Relaxed crystal structures

Mg3HgO4 (Cm), relaxed in HSE06:
{"group": "Cm", "cell": {"a": 12.337, "b": 3.339, "c": 5.816, "beta": 118.79}, "sites": [["Mg", "2a", 0, 0, 0], ["Mg", "2a", 0.2591, 0, 0.9333], ["Mg", "2a", 0.5153, 0, 0.5225], ["Hg", "2a", 0.7498, 0, 0.4177], ["O", "2a", 0.0713, 0, 0.7484], ["O", "2a", 0.3356, 0, 0.3139], ["O", "2a", 0.5457, 0, 0.2125], ["O", "2a", 0.8168, 0, 0.8467]]}

Mg3CdO4 (Cm), relaxed in HSE06:
{"group": "Cm", "cell": {"a": 12.13, "b": 3.342, "c": 5.816, "beta": 119.04}, "sites": [["Mg", "2a", 0, 0, 0], ["Mg", "2a", 0.2571, 0, 0.9276], ["Mg", "2a", 0.5118, 0, 0.5137], ["Cd", "2a", 0.7539, 0, 0.4192], ["O", "2a", 0.0661, 0, 0.7389], ["O", "2a", 0.3277, 0, 0.3069], ["O", "2a", 0.5485, 0, 0.213], ["O", "2a", 0.8127, 0, 0.8343]]}

Ca3CdO4 (Imm2), relaxed in HSE06:
{"group": "Imm2", "cell": {"a": 3.962, "b": 9.512, "c": 6.823}, "sites": [["Ca", "2a", 0, 0, 0], ["Ca", "4d", 0, 0.2473, 0.3382], ["Cd", "2b", 0, 0.5, 0.0078], ["O", "2a", 0, 0, 0.3397], ["O", "2b", 0, 0.5, 0.336], ["O", "4d", 0, 0.2467, 0.0038]]}

Ca3ZnO4 (Cm), relaxed in HSE06:
{"group": "Cm", "cell": {"a": 11.806, "b": 3.776, "c": 6.691, "beta": 124.67}, "sites": [["Ca", "2a", 0, 0, 0], ["Ca", "2a", 0.2497, 0, 0.9145], ["Ca", "2a", 0.4841, 0, 0.5026], ["Zn", "2a", 0.7162, 0, 0.4064], ["O", "2a", 0.0217, 0, 0.6973], ["O", "2a", 0.2433, 0, 0.2813], ["O", "2a", 0.4979, 0, 0.1786], ["O", "2a", 0.753, 0, 0.7319]]}

Mg3CdO4 (Cmmm), relaxed in HSE06:
{"group": "Cmmm", "cell": {"a": 6.178, "b": 8.71, "c": 3.069}, "sites": [["Mg", "2a", 0, 0, 0], ["Mg", "4f", 0.25, 0.25, 0.5], ["Cd", "2b", 0.5, 0, 0], ["O", "4h", 0.2289, 0, 0.5], ["O", "4i", 0, 0.2405, 0]]}
